Relaxed structures: amorphous SiO2/HfO2 with an oxide layer of 50% Ac and 50% Ce

Each slab has the added oxide between SiO2 below and HfO2 above. Learned potentials melted, quenched and relaxed it. DFT then relaxed only its middle, for up to 12 steps.

A slab (Ac4Ce4Hf24O110Si24), relaxed in r2SCAN:
166
Lattice="10.5 0 0 0 10.5 0 0 0 30" pbc="T T F"
O 3.696 0.195 5.48
O 1.957 2.213 5.517
O 0.95 10.071 5.567
O 6.264 9.827 5.68
Si 2.177 0.62 5.94
O 6.562 4.452 5.948
O 9.173 5.46 5.944
O 7.103 7.134 5.853
O 8.821 9.131 5.863
O 1.336 4.87 6.034
O 0.394 7.495 6.195
Si 5.102 0.3 6.336
O 3.919 3.954 6.292
Si 7.304 8.705 6.308
Si 2.313 3.588 6.384
Si 7.601 5.665 6.39
Si 10.387 9.056 6.351
O 5.554 1.892 6.456
Si 0.138 5.901 6.544
Si 5.445 3.518 6.75
O 2.238 0.575 7.548
O 4.855 10.169 7.82
O 2.057 3.175 7.931
O 6.982 8.707 7.921
O 10.259 9.547 7.893
O 7.612 5.646 8.013
O 0.058 5.784 8.159
O 5.776 3.847 8.34
Si 1.889 1.726 8.616
O 4.657 7.613 8.726
Si 5.565 8.991 8.686
O 0.335 1.472 9.012
Si 6.919 4.729 9.144
Si 10.296 10.442 9.222
O 8.769 0.671 9.612
Si 10.465 5.952 9.743
O 7.692 3.383 9.789
O 2.785 1.471 9.905
O 9.421 7.155 10.108
O 5.823 9.618 10.124
O 6.287 5.781 10.165
Si 4.938 6.742 10.173
O 10.062 4.53 10.374
O 3.706 5.762 10.371
Si 8.154 1.935 10.474
O 1.313 6.332 10.511
O 0.113 9.498 10.468
Si 9.548 8.434 11.082
O 7.006 1.123 11.307
O 8.043 9.014 11.322
Si 2.761 0.902 11.429
Si 2.488 5.709 11.432
Si 6.711 10.019 11.396
O 5.211 7.486 11.579
O 3.089 9.874 11.618
O 9.086 2.551 11.714
O 2.448 4.131 11.831
Si 9.466 4.173 11.841
O 1.303 1.234 12.141
O 8.323 5.263 12.127
O 3.854 1.88 12.165
O 10.091 8.05 12.557
O 2.483 6.552 12.814
O 6.068 9.733 12.841
Si 3.334 3.238 12.855
Ce 7.003 6.778 12.935
O 0.022 4.09 13.073
O 4.597 4.147 13.356
Ac 3.804 8.663 13.486
Ce 0.224 1.965 13.756
O 9.553 10.44 13.858
Si 9.632 8.807 13.957
O 2.404 2.774 14.123
O 7.051 4.552 14.305
O 5.54 6.941 14.282
O 8.133 8.286 14.257
O 5.876 2.179 14.625
Si 5.626 3.736 14.553
Ce 1.105 6.11 14.719
Ac 7.123 0.179 14.873
O 0.248 8.318 15.006
O 9.444 5.521 15.105
O 8.884 2.821 15.366
Si 8.338 4.405 15.392
O 2.68 7.347 15.586
O 3.307 0.064 15.766
O 0.657 1.392 16.05
O 4.97 4.224 15.998
O 1.794 4.611 16.023
O 5.632 9.213 16.141
Ce 2.943 2.157 16.325
Ac 5.057 6.806 16.713
O 7.536 4.594 16.78
Ac 1.352 9.157 17.038
O 8.654 10.447 17.082
Hf 9.522 1.867 17.205
O 5.048 1.767 17.251
Hf 4.651 10.258 17.51
Hf 6.106 3.524 17.66
O 10.329 3.704 17.901
O 0.609 6.772 17.888
Hf 1.639 4.951 17.995
O 2.869 0.65 18.15
O 7.575 2.271 18.22
O 2.744 3.198 18.304
O 7.037 7.502 18.304
O 3.67 8.582 18.274
O 3.335 5.947 18.524
Hf 8.008 9.246 18.668
O 6.22 10.303 18.851
O 10.232 1.453 19.035
O 5.908 4.938 19.002
O 10.109 9.016 18.976
O 8.797 5.346 19.841
Hf 10.274 6.891 19.78
Hf 2.94 1.724 19.869
Hf 10.067 3.595 19.88
O 0.886 5.168 19.916
Hf 3.329 7.349 19.852
Hf 6.9 1.397 20.025
Hf 6.97 6.343 19.978
O 4.981 2.167 20.305
O 8.304 10.462 20.279
Hf 10.443 0.017 20.383
O 1.853 0.059 20.351
O 5.17 7.543 20.499
O 1.476 7.821 20.525
O 8.445 7.82 20.462
O 1.377 2.744 20.591
O 8.392 2.706 20.62
O 3.24 1.316 22.148
O 6.745 1.316 22.148
O 10.243 1.316 22.149
O 3.248 6.567 22.148
O 6.749 6.566 22.144
O 10.245 6.565 22.147
O 3.249 3.844 22.348
O 6.75 3.845 22.345
O 10.248 3.844 22.346
O 3.248 9.095 22.342
O 6.746 9.094 22.339
O 10.248 9.094 22.342
Hf 1.497 2.732 22.634
Hf 5 2.734 22.632
Hf 8.498 2.731 22.634
Hf 1.498 7.983 22.629
Hf 4.997 7.982 22.628
Hf 8.497 7.982 22.627
Hf 3.246 0.069 23.732
Hf 6.746 0.067 23.731
Hf 10.246 0.068 23.732
Hf 3.249 5.318 23.734
Hf 6.75 5.321 23.732
Hf 10.248 5.318 23.734
O 1.495 1.364 24.106
O 4.994 1.365 24.104
O 8.496 1.365 24.109
O 1.498 6.613 24.102
O 5 6.614 24.101
O 8.497 6.617 24.105
O 1.497 4.172 24.162
O 5.001 4.174 24.159
O 8.499 4.175 24.159
O 1.496 9.423 24.154
O 4.997 9.422 24.155
O 8.495 9.424 24.151

A slab (Ac4Ce4Hf24O110Si24), relaxed in r2SCAN:
166
Lattice="10.5 0 0 0 10.5 0 0 0 30" pbc="T T F"
O 8.274 3.358 5.401
O 6.327 1.685 5.482
O 5.627 4.313 5.716
O 10.084 5.055 5.81
O 4.597 10.316 5.842
O 1.891 0.118 5.941
Si 6.782 3.162 5.972
O 0.167 2.249 6.115
O 9.786 10.264 6.242
Si 9.652 3.538 6.256
O 1.067 7.062 6.262
O 9.02 7.674 6.282
O 7.184 9.766 6.344
Si 5.993 0.391 6.41
O 3.271 8.268 6.482
Si 0.534 0.724 6.644
O 3.303 5.57 6.557
Si 10.114 6.482 6.62
Si 3.222 9.884 6.562
Si 8.67 9.215 6.772
Si 4.653 4.762 6.981
Si 2.508 6.942 6.974
O 6.888 3.154 7.601
O 4.352 3.371 7.818
O 9.363 3.619 7.84
O 5.704 0.952 7.934
O 5.41 5.811 7.947
O 3.261 10.345 8.114
O 9.987 6.098 8.212
O 0.81 0.624 8.274
Si 5.638 2.513 8.407
O 8.748 9.251 8.394
O 2.224 7.022 8.567
Si 9.175 4.836 8.878
O 6.569 7.898 8.892
O 7.698 5.417 9.142
Si 6.348 6.304 9.147
Si 2.168 0.381 9.163
O 2.407 1.966 9.553
Si 7.847 8.681 9.626
O 1.872 4.666 9.748
Si 1.856 6.298 9.947
O 5.812 2.788 9.971
O 9.559 4.093 10.265
Si 2.207 3.247 10.497
O 0.544 7.012 10.528
O 2.381 10.003 10.498
O 5.565 6.263 10.582
O 8.541 7.54 10.59
O 7.679 9.957 10.637
O 4.64 0.826 11.104
O 2.962 6.576 11.071
O 9.354 1.447 11.235
Si 4.969 2.414 11.304
Si 9.84 2.992 11.437
O 3.575 3.305 11.372
O 4.497 8.649 11.434
Si 4.445 7.02 11.487
Si 9.907 7.656 11.504
Si 3.685 10.077 11.531
O 0.989 3.041 11.567
O 9.97 9.296 11.745
Si 8.803 10.474 11.734
O 5.683 2.797 12.677
O 9.326 3.649 12.808
O 10.062 6.821 12.879
O 4.585 6.379 12.964
O 3.149 10.441 12.987
O 8.124 0.1 13.193
Ce 0.617 4.908 13.764
O 0.598 0.309 13.929
Ac 7.135 4.205 14.216
O 5.772 0.544 14.378
Ce 4.023 1.95 14.383
O 1.666 3.317 14.469
Si 4.018 6.658 14.484
Ce 1.803 9.42 14.543
Si 7.395 0.568 14.588
O 3.903 8.261 14.622
O 2.533 6.054 14.902
O 8.039 2.027 15.028
O 9.648 4.58 15.257
O 5.195 5.902 15.304
O 5.296 3.016 15.516
O 3.123 0.471 15.612
Ac 0.083 1.74 15.72
O 7.566 10.143 15.897
Ac 5.251 9.455 16.356
O 0.638 9.736 16.438
O 7.382 4.901 16.626
O 0.315 6.845 16.616
Hf 9.385 5.413 17.136
Hf 2.161 5.89 17.125
O 3.792 7.307 17.178
Hf 5.471 5.721 17.311
O 6.644 7.379 17.4
O 0.703 4.396 17.548
O 3.524 4.525 17.613
Ac 7.27 2.368 17.681
O 9.668 1.715 17.972
Ce 0.288 8.583 18.174
O 5.15 1.373 18.395
O 5.774 4.106 18.661
O 8.929 4.138 18.702
O 8.784 9.437 18.75
O 2.271 9.648 18.739
O 2.057 2.141 18.838
O 9.168 6.76 18.804
O 1.871 6.951 18.858
O 5.48 9.201 18.888
Hf 3.922 2.878 19.008
Hf 0.238 2.984 19.115
Hf 3.557 8.049 19.192
Hf 7.329 8.039 19.161
O 4.905 6.54 19.342
O 7.334 1.231 19.983
Hf 5.545 0.226 20.26
Hf 9.02 0.16 20.387
Hf 2.007 0.362 20.365
Hf 8.904 5.292 20.393
O 3.822 1.31 20.538
O 0.173 1.403 20.47
Hf 5.687 5.106 20.465
O 7.253 6.56 20.494
O 4.021 3.968 20.709
O 0.291 9.38 20.658
O 0.088 4.178 20.75
O 3.741 9.213 20.846
O 7.271 9.331 20.846
O 7.382 4.04 20.876
O 2.038 0.001 22.473
O 5.54 0.005 22.475
O 9.03 0.005 22.474
O 2.039 5.252 22.478
O 5.54 5.256 22.479
O 9.031 5.257 22.48
O 2.042 2.726 22.669
O 5.543 2.728 22.674
O 9.041 2.729 22.672
O 2.041 7.975 22.671
O 5.541 7.977 22.675
O 9.04 7.978 22.673
Hf 0.292 3.841 22.961
Hf 3.792 3.841 22.96
Hf 7.291 3.846 22.963
Hf 0.292 9.089 22.956
Hf 3.793 9.09 22.958
Hf 7.291 9.095 22.96
Hf 2.042 1.254 24.056
Hf 5.542 1.255 24.06
Hf 9.04 1.256 24.059
Hf 2.041 6.504 24.061
Hf 5.542 6.505 24.064
Hf 9.04 6.506 24.064
O 0.29 5.21 24.432
O 3.791 5.21 24.434
O 7.289 5.212 24.442
O 0.289 10.46 24.426
O 3.79 10.459 24.429
O 7.289 10.461 24.436
O 0.293 2.401 24.485
O 3.791 2.4 24.486
O 7.292 2.403 24.487
O 0.292 7.652 24.486
O 3.791 7.652 24.488
O 7.293 7.654 24.489

A slab (Ac4Ce4Hf24O110Si24), relaxed in r2SCAN:
166
Lattice="10.5 0 0 0 10.5 0 0 0 30" pbc="T T F"
O 10.432 10.447 5.143
O 2.629 0.649 5.244
O 0.204 5.222 5.241
O 7.85 9.579 5.267
O 0.784 2.546 5.422
O 2.8 4.302 5.361
O 8.093 5.905 5.432
O 5.471 4.987 5.473
O 6.049 7.687 5.626
O 9.876 7.841 5.595
O 5.212 10.276 5.64
Si 1.084 0.961 5.725
Si 1.238 4.073 5.822
Si 9.383 9.387 5.836
Si 6.55 6.152 5.939
Si 9.622 6.257 5.942
O 4.524 2.376 5.957
Si 6.425 9.243 6.024
Si 4.026 0.804 6.113
Si 4.257 4.004 6.056
O 1.032 0.646 7.313
O 1.184 4.244 7.434
O 9.28 9.691 7.442
O 6.723 6.075 7.534
O 3.598 0.367 7.646
O 4.113 4.438 7.614
O 9.85 6.064 7.561
O 6.734 9.429 7.626
Si 2.177 0.593 8.435
Si 8.024 10.09 8.39
O 7.815 1.216 8.48
Si 0.467 5.274 8.454
O 4.662 7.72 8.54
O 5.628 2.714 8.76
Si 5.87 6.623 8.874
Si 4.661 3.974 9.025
O 2.337 9.512 9.145
O 1.315 6.463 9.167
O 1.955 1.714 9.501
Si 6.917 2.091 9.496
Si 3.759 8.692 9.55
O 5.42 5.241 9.592
O 10.474 4.336 9.696
O 8.47 9.65 9.874
O 3.472 3.72 10.052
O 7.713 3.277 10.209
O 6.616 7.147 10.235
O 4.695 9.855 10.164
O 6.307 1.189 10.671
Si 2.646 2.531 10.716
O 3.362 7.733 10.788
Ce 1.221 7.58 11.013
Si 4.955 0.539 11.217
Si 0.305 4.216 11.296
O 9.429 7.798 11.429
Si 9.129 9.398 11.354
O 3.679 1.532 11.457
O 1.466 3.114 11.604
O 0.237 9.878 11.602
Si 6.395 6.394 11.705
Si 7.919 3.635 11.782
O 0.673 5.676 11.894
O 9.508 3.596 12.015
O 7.519 5.224 11.952
O 4.966 5.783 12.219
O 8.287 10.176 12.459
O 5.317 0.023 12.685
O 7.191 2.667 12.814
O 6.654 7.567 12.778
O 2.516 9.372 12.828
Si 0.976 9.879 13.161
Ce 4.619 8.472 13.329
O 3.357 4.024 13.535
Si 4.167 5.376 13.632
Hf 7.219 0.824 13.708
Ac 9.152 6.573 13.719
O 0.936 0.808 13.851
O 3.307 6.807 13.856
O 0.35 8.565 13.953
O 10.074 4.538 14.494
Ac 2.981 1.944 14.667
O 6.667 9.519 14.722
O 5.159 5.349 14.93
O 5.551 1.261 15.121
O 8.576 1.266 15.06
Hf 9.86 2.895 15.447
O 4.163 9.447 15.381
Si 5.585 10.218 15.753
O 8.325 7.126 15.862
Ce 1.94 8.016 15.902
O 1.106 2.631 16.381
O 8.545 3.708 16.591
O 1.153 9.798 16.638
O 3.704 3.11 16.659
Hf 4.331 4.933 16.737
O 2.815 6.198 16.715
Ac 8.734 9.5 16.823
O 0.425 7.015 16.954
O 6.266 10.29 17.179
Ce 8.746 5.88 17.501
Ac 6.753 2.341 17.651
O 5.824 4.731 17.979
O 8.582 0.995 18.295
Hf 2.063 2.845 18.288
O 3.258 1.043 18.405
O 2.749 8.253 18.374
O 8.242 7.865 18.537
Hf 1.692 6.182 18.628
Hf 1.756 10.086 18.585
O 3.261 4.659 18.706
O 0.673 4.308 18.831
O 0.766 1.39 18.896
O 8.196 4.549 19.033
O 10.456 9.458 19.297
O 10.363 6.517 19.474
O 5.106 6.668 19.633
O 5.377 2.666 19.728
Hf 4.944 4.728 19.88
Hf 9.595 0.904 19.951
O 5.041 9.923 19.955
Hf 9.207 8.094 20.234
Hf 4.046 8.214 20.163
Hf 4.147 1.143 20.272
O 2.644 2.68 20.418
Hf 9.617 4.607 20.384
O 2.438 6.594 20.415
O 2.49 9.918 20.506
O 9.359 2.665 20.735
O 8.298 9.934 20.705
O 8.45 6.351 20.974
O 5.745 4.908 21.897
O 5.713 8.187 21.864
O 0.596 4.704 21.988
O 0.526 8.087 22.044
O 0.605 0.943 22.085
O 3.106 8.139 22.14
O 5.918 1.174 22.197
O 3.184 4.678 22.199
O 3.124 1.021 22.285
Hf 2.283 2.885 22.427
Hf 2.077 6.34 22.445
Hf 7.11 9.834 22.433
O 8.379 4.378 22.489
Hf 1.995 9.836 22.509
Hf 7.32 6.205 22.616
O 8.354 8.23 22.66
O 8.429 0.746 23.085
Hf 7.231 2.683 23.575
Hf 4.594 8.113 23.554
Hf 9.957 4.564 23.673
Hf 4.713 4.813 23.708
Hf 10.016 7.905 23.71
Hf 4.646 0.926 23.806
Hf 10.191 1.226 23.806
O 3.87 2.89 23.877
O 0.954 2.889 23.952
O 0.763 6.316 24.014
O 3.45 6.43 24.043
O 5.942 6.642 23.99
O 5.889 9.649 24.002
O 8.823 6.256 24.133
O 3.339 9.773 24.116
O 0.362 9.801 24.159
O 9.041 2.836 24.515
O 6.402 4.169 24.494
O 6.171 1.617 24.814

A slab (Ac4Ce4Hf24O110Si24), relaxed in r2SCAN:
166
Lattice="10.5 0 0 0 10.5 0 0 0 30" pbc="T T F"
O 8.019 7.15 5.472
O 6.321 9.27 5.577
O 5.318 6.712 5.724
O 8.17 0.663 5.927
O 4.869 4.063 5.865
Si 6.573 7.713 6.05
O 5.598 1.404 6.099
O 0.346 6.641 6.119
O 3.066 2.214 6.277
Si 6.651 0.181 6.364
O 2.818 5.676 6.37
O 0.367 1.914 6.515
Si 4.449 5.534 6.464
Si 9.285 6.987 6.51
Si 4.62 2.615 6.597
O 8.524 3.012 6.696
Si 9.27 1.555 6.792
O 1.88 10.378 6.842
Si 1.857 1.486 7.074
Si 1.638 6.504 7.121
O 9.398 8.479 7.163
O 8.886 5.684 7.393
O 2.342 7.92 7.441
O 6.735 7.722 7.67
Si 8.494 4.187 7.809
O 6.513 10.289 7.962
O 9.37 0.597 8.116
O 4.791 5.529 8.06
Si 1.972 9.331 8.076
O 4.869 2.918 8.198
Si 9.541 9.507 8.419
O 7.057 4.287 8.509
O 1.124 5.967 8.587
O 2.27 1.735 8.662
O 9.59 3.572 8.837
Si 6.81 8.898 8.78
Si 5.484 4.293 8.854
O 0.569 9.319 8.912
O 3.149 9.835 9.068
O 8.346 8.995 9.405
Si 2.88 0.754 9.823
O 5.809 8.921 10.036
Si 1.474 5.636 10.133
O 2.595 4.465 10.343
O 4.303 1.266 10.396
Si 9.817 3.642 10.435
O 5.205 4.368 10.415
O 0.082 5.057 10.782
O 1.961 6.97 10.905
O 0.008 2.336 11.006
O 1.884 0.592 11.065
O 8.36 3.894 11.135
O 6.243 6.705 11.234
Si 3.888 4.449 11.346
Si 5.669 8.172 11.482
O 6.442 2.024 11.736
Si 4.834 1.702 11.84
Si 0.704 1.208 12.003
O 4.091 8.266 11.985
Si 2.938 7.129 12.228
Si 7.567 3.045 12.3
O 4.084 3.129 12.287
O 3.741 5.705 12.321
Ac 8.143 6.495 12.462
O 10.241 0.101 12.598
O 6.558 8.784 12.73
O 4.559 0.78 13.104
O 1.452 2.047 13.191
O 6.944 4.213 13.225
O 8.652 2.351 13.256
O 2.052 7.385 13.529
O 10.184 5.953 14.014
Ac 8.796 0.183 14.516
Ce 5.103 9.573 14.529
Si 1.49 2.58 14.716
O 1.392 4.19 14.716
Ac 5.268 2.989 14.79
Ce 9.118 4.13 14.833
O 7.807 6.06 14.803
O 4.307 5.034 15.134
O 6.339 0.784 15.186
O 4.222 7.699 15.177
Ce 1.309 6.291 15.258
O 0.137 2.037 15.479
O 2.853 2.099 15.479
O 9.449 8.399 15.764
O 6.757 8.864 15.796
O 8.069 2.846 16.048
Si 4.407 6.343 16.041
Hf 7.762 7.268 16.318
O 4.208 10.231 16.641
O 10.079 4.447 16.802
O 5.865 6.355 16.799
O 9.301 0.347 16.982
O 3.037 6.202 17.001
Hf 9.645 2.42 17.422
Ce 2.867 1.005 17.457
O 0.337 7.143 17.585
Hf 10.04 9.065 17.626
Ac 6.559 0.074 17.783
O 8.054 5.84 17.904
O 1.322 9.985 18.058
O 8.137 8.409 18.245
O 1.072 2.244 18.283
O 4.7 1.743 18.45
O 4.743 4.462 18.544
O 8.047 1.854 18.564
Hf 9.976 5.693 18.653
Hf 6.284 5.758 18.828
O 4.708 7.118 18.829
Hf 3.124 5.598 19.024
O 1.266 4.924 19.139
O 9.643 3.726 19.393
O 9.929 9.309 19.831
Hf 4.933 2.942 20.005
O 6.708 4.052 19.953
O 6.37 9.282 20.019
Hf 1.157 3.045 20.14
O 3.013 9.212 20.062
Hf 1.313 10.116 20.117
Hf 8.165 2.674 20.314
O 3.088 3.734 20.268
Hf 8.191 8.348 20.334
O 2.401 1.283 20.432
O 9.488 6.66 20.387
Hf 4.657 8.233 20.425
O 6.561 6.788 20.601
O 10.054 1.549 20.673
O 6.407 1.59 20.675
O 3.127 6.62 20.7
O 1.176 4.935 22.234
O 4.671 4.937 22.237
O 8.181 4.939 22.236
O 1.171 10.186 22.229
O 4.681 10.187 22.23
O 8.176 10.189 22.229
O 1.18 2.215 22.417
O 4.674 2.215 22.422
O 8.177 2.214 22.423
O 1.177 7.461 22.427
O 4.676 7.463 22.424
O 8.174 7.463 22.425
Hf 2.926 1.097 22.708
Hf 6.426 1.098 22.711
Hf 9.928 1.095 22.709
Hf 2.926 6.344 22.719
Hf 6.425 6.347 22.716
Hf 9.925 6.345 22.719
Hf 1.178 3.679 23.815
Hf 4.675 3.68 23.817
Hf 8.179 3.68 23.816
Hf 1.176 8.93 23.814
Hf 4.677 8.932 23.813
Hf 8.176 8.934 23.814
O 2.926 2.527 24.242
O 6.426 2.533 24.238
O 9.929 2.53 24.236
O 2.922 4.971 24.193
O 6.426 4.973 24.187
O 9.93 4.973 24.194
O 2.928 7.781 24.245
O 6.424 7.784 24.242
O 9.924 7.783 24.242
O 2.923 10.221 24.176
O 6.428 10.226 24.185
O 9.925 10.225 24.184

A slab (Ac4Ce4Hf24O110Si24), relaxed in r2SCAN:
166
Lattice="10.5 0 0 0 10.5 0 0 0 30" pbc="T T F"
O 5.676 0.878 5.249
O 5.989 3.707 5.381
O 4.788 8.552 5.465
O 7.83 5.786 5.657
O 5.156 6.067 6.012
Si 5.959 2.256 6.131
O -0.001 6.681 6.104
O 2.629 6.923 6.144
Si 5.198 10.013 6.068
Si 6.423 5.077 6.157
Si 4.192 7.309 6.371
O 2.158 2.069 6.526
O 1.403 4.589 6.521
Si 8.938 6.659 6.512
O 8.448 8.192 6.505
O 8.978 0.225 6.74
O 3.774 10.405 6.737
O 7.445 2.252 6.755
Si 1.363 6.176 6.844
O 10.113 2.678 7.047
O 6.44 9.789 7.09
O 4.737 2.256 7.231
Si 1.163 3.161 7.207
Si 3.377 1.341 7.321
Si 8.029 9.513 7.297
Si 8.837 1.728 7.352
O 6.666 4.734 7.752
O 8.926 6.031 8.022
O 4.245 7.67 7.969
O 1.363 6.406 8.472
O 6.693 7.176 8.592
Si 7.486 5.762 8.706
O 2.813 1.052 8.819
O 1.645 3.34 8.763
O 8.263 9.516 8.908
O 8.643 1.626 8.96
Si 5.213 7.354 9.209
Si 2.493 2.35 9.792
Si 1.031 6.413 10
O 5.114 8.752 10.051
O 7.577 5.444 10.274
O 4.816 6.16 10.252
O 0.362 7.84 10.272
O 3.797 3.037 10.35
Si 8.765 9.689 10.439
Si 8.383 1.949 10.473
O 10.489 5.289 10.541
O 10.355 10.206 10.525
O 2.545 9.389 10.583
O 7.21 3.003 10.793
O 2.324 6.237 10.894
Si 1.016 9.141 10.973
O 7.973 0.514 11.084
O 9.71 2.585 11.081
O 1.674 1.831 11.161
Si 4.069 9.193 11.233
Si 7.418 4.472 11.534
Si 3.799 6.316 11.555
O 8.505 8.732 11.716
O 4.537 10.487 12.003
Si 0.411 2.213 12.1
Si 10.342 5.05 12.115
O 3.976 7.824 12.151
Ac 4.909 2.306 12.262
O 8.801 4.682 12.43
O 0.981 8.886 12.584
O 0.744 3.786 12.682
O 3.785 5.244 12.731
O 6.417 4.373 12.753
O 0.298 6.308 13.038
O 10.346 1.321 13.303
O 7.399 1.58 13.507
Ce 8.559 10.088 13.53
Si 0.621 7.794 13.711
O 3.761 2.919 14.368
Ce 8.025 3.258 14.437
Ac 2.279 4.955 14.501
O 9.961 8.46 14.608
O 1.797 7.436 14.78
O 7.454 9.508 15.122
O 9.901 4.48 15.43
O 6.135 3.569 15.547
Si 4.527 3.153 15.768
O 8.385 2.099 16.217
O 1.986 0.126 16.52
O 3.478 4.142 16.583
Ce 1.058 8.758 16.645
O 4.836 1.839 16.652
Hf 9.393 5.42 17.04
O 7.806 6.694 16.958
O 9.794 9.954 17.082
Ce 7.727 9.119 17.268
Ac 0.256 1.739 17.365
Hf 6.81 2.396 17.504
O 0.259 6.77 17.617
O 6.585 0.262 17.679
O 5.628 4.288 17.865
Ac 3.914 0.205 18.134
O 8.03 4.229 18.07
O 10.482 4.34 18.482
Hf 6.661 5.85 18.504
O 2.267 8.614 18.47
O 2.513 2.504 18.692
O 5.926 7.792 18.744
Hf 3.899 3.979 18.868
O 8.473 1.942 18.973
O 5.381 2.148 19.163
O 1.344 0.424 19.26
O 2.696 5.47 19.261
Hf 0.877 5.967 19.459
O 8.587 9.326 19.571
O 8.375 6.123 19.733
Hf 9.053 3.846 20.001
O 5.282 5.559 20.058
O 0.35 7.656 20.442
Hf 1.754 9.174 20.358
Hf 8.851 0.653 20.47
Hf 1.946 1.87 20.609
O 10.36 2.317 20.578
Hf 5.194 7.447 20.662
Hf 8.764 7.755 20.836
O 3.699 3.13 20.906
O 3.407 8.135 20.898
O 3.197 0.242 20.962
Hf 5.724 2.373 21.045
O 7.209 3.69 20.973
O 10.461 4.985 21.026
O 6.946 0.634 21.1
O 10.497 10.143 21.219
O 6.931 8.058 21.393
O 1.757 1.204 22.723
O 5.257 1.208 22.723
O 8.75 1.209 22.724
O 1.758 6.454 22.722
O 5.256 6.457 22.721
O 8.749 6.458 22.722
O 1.762 3.928 22.914
O 5.262 3.931 22.919
O 8.761 3.932 22.92
O 1.763 9.179 22.915
O 5.263 9.181 22.92
O 8.761 9.183 22.92
Hf 0.012 5.045 23.206
Hf 3.512 5.046 23.206
Hf 7.01 5.048 23.209
Hf 0.012 10.295 23.207
Hf 3.513 10.295 23.208
Hf 7.011 10.298 23.211
Hf 1.762 2.459 24.306
Hf 5.262 2.46 24.309
Hf 8.761 2.462 24.309
Hf 1.762 7.708 24.305
Hf 5.262 7.708 24.308
Hf 8.761 7.711 24.308
O 0.009 1.166 24.676
O 3.512 1.165 24.679
O 7.007 1.169 24.683
O 0.014 3.607 24.733
O 3.51 3.607 24.733
O 7.013 3.61 24.735
O 0.009 6.416 24.674
O 3.511 6.415 24.678
O 7.007 6.418 24.681
O 0.014 8.856 24.732
O 3.511 8.857 24.733
O 7.013 8.86 24.735
